Relaxed structures: InP/MgS0.5Se0.1875Te0.3125 on InP(110)

Each layer is strained to the substrate's lattice, and an alloy is one quasirandom cell.

Bulk MgS0.5Se0.1875Te0.3125, strained in its (110) plane (16 Mg, 8 S, 3 Se and 5 Te atoms), relaxed in r2SCAN+rVV10:
32
Lattice="8.3226 0 0 0 11.77 0 0 0 8.4977" pbc="T T T"
Mg 0.177 5.858 0.855
Mg 4.162 0.363 0.967
S 2.054 4.265 1.035
Te 2.064 10.4 1.04
Te 6.261 10.403 1.045
Mg 0 0.418 1.075
Te 6.268 4.263 1.053
Mg 3.983 5.786 1.187
Mg 2.015 3.01 3.213
Te 0.039 7.267 3.218
S 0.069 1.52 3.286
Se 4.129 1.535 3.28
Se 4.12 7.257 3.28
Mg 6.13 8.839 3.304
Mg 6.349 2.834 3.398
Mg 2.19 8.946 3.375
Mg 4.158 5.586 5.238
Mg 0.066 0.088 5.307
S 2.051 4.303 5.326
S 6.272 4.303 5.342
S 2.046 10.398 5.337
Se 6.244 10.406 5.338
Mg 4.057 0.032 5.399
Mg 0.004 5.679 5.448
Mg 6.242 2.777 7.248
Mg 1.906 8.875 7.249
S 0.047 1.531 7.343
S 4.111 1.557 7.328
S 0.038 7.272 7.339
Mg 6.416 8.781 7.328
Mg 2.08 2.952 7.393
Te 4.124 7.274 7.39

A superlattice of the two layers (32 In, 32 Mg, 32 P, 16 S, 6 Se and 10 Te atoms), relaxed in r2SCAN:
128
Lattice="8.3226 0 0 0 11.77 0 0 0 33.6407" pbc="T T T"
P 2.066 4.363 0.905
P 6.26 4.366 0.914
P 2.057 10.327 0.895
P 6.267 10.333 0.913
In 4.158 11.733 1.029
In 0.005 0.017 1.061
In 0.004 5.827 1.071
In 4.161 5.761 1.141
P 4.162 1.523 3.039
In 2.077 3.001 3.045
In 6.247 3.003 3.047
P 8.322 7.418 3.041
In 2.082 8.895 3.003
In 6.242 8.901 3.019
P 0 1.534 3.085
P 4.163 7.41 3.071
In 0.001 0.034 5.149
In 4.16 0.049 5.126
P 2.085 4.468 5.136
P 6.238 4.471 5.131
In 0.001 5.94 5.13
P 2.085 10.335 5.115
P 6.238 10.338 5.132
In 4.16 5.952 5.163
P 0.001 1.52 7.225
P 4.159 1.523 7.209
In 2.08 2.998 7.222
In 6.242 2.992 7.205
P 0.001 7.406 7.213
P 4.16 7.408 7.247
In 2.081 8.879 7.208
In 6.241 8.877 7.223
In 0 0.06 9.32
In 4.16 0.059 9.3
P 2.079 4.454 9.32
P 6.242 4.459 9.288
In 0 5.933 9.297
In 4.16 5.931 9.325
P 2.079 10.359 9.283
P 6.241 10.359 9.299
P 4.163 1.507 11.4
P 8.317 1.504 11.425
In 2.078 2.976 11.406
In 6.241 2.985 11.364
P 4.163 7.416 11.397
P 8.318 7.42 11.366
In 2.08 8.884 11.357
In 6.24 8.899 11.385
P 6.242 4.493 13.415
P 2.078 10.353 13.441
In 0.004 0.053 13.543
In 4.154 0.051 13.508
P 2.076 4.49 13.467
In 0 5.96 13.454
In 4.157 5.954 13.49
P 6.24 10.344 13.494
In 6.241 2.897 15.371
In 2.082 8.776 15.413
In 2.079 2.963 15.49
In 6.235 8.731 15.464
P 0.012 1.516 15.631
P 4.145 1.522 15.581
P 0.019 7.329 15.582
P 4.135 7.32 15.626
Mg 0.184 5.849 17.593
Mg 3.968 5.925 17.71
Mg 0 0.325 17.839
Mg 4.161 0.314 17.76
S 2.091 4.312 17.757
Te 6.224 4.344 17.797
Te 2.082 10.319 17.806
Te 6.24 10.321 17.808
Mg 2.003 3.001 19.913
S 0.052 1.502 20.003
Se 4.106 1.506 20.037
Te 0.037 7.201 19.996
Se 4.118 7.197 19.95
Mg 6.313 2.807 20.091
Mg 6.127 8.756 20.06
Mg 2.191 8.855 20.141
Mg 4.157 5.53 21.91
Mg 0.089 0.063 22.02
S 2.053 4.255 22.04
S 6.268 4.253 22.049
Se 6.269 10.372 22.046
S 2.058 10.361 22.059
Mg 4.08 11.753 22.135
Mg 0.004 5.614 22.213
S 0.05 1.498 24.049
Mg 6.24 2.735 23.956
Mg 6.424 8.738 24.031
Mg 1.908 8.822 23.964
S 4.117 1.507 24.06
Mg 2.09 2.905 24.1
S 0.04 7.229 24.078
Te 4.132 7.233 24.051
Mg 0.178 5.828 26.094
Mg 4.158 0.313 26.198
S 2.052 4.238 26.216
Te 6.261 10.359 26.241
Mg 0.003 0.37 26.26
Te 6.269 4.233 26.254
Mg 3.981 5.747 26.347
Te 2.062 10.346 26.254
Mg 1.99 2.993 28.383
Se 4.12 7.208 28.445
S 0.052 1.503 28.452
Se 4.109 1.522 28.478
Te 0.036 7.207 28.47
Mg 6.134 8.789 28.49
Mg 6.326 2.812 28.606
Mg 2.184 8.887 28.588
Mg 0.079 0.054 30.446
Mg 4.167 5.519 30.389
S 2.057 4.247 30.496
S 2.063 10.372 30.528
Se 6.266 10.382 30.489
S 6.274 4.244 30.576
Mg 4.092 11.761 30.564
Mg 0.009 5.621 30.709
Te 4.154 7.33 32.448
S 0.015 1.449 32.509
S 4.153 1.455 32.544
Mg 2.086 2.838 32.529
S 0.012 7.288 32.549
Mg 1.894 8.893 32.49
Mg 6.432 8.852 32.544
Mg 6.244 2.81 32.571
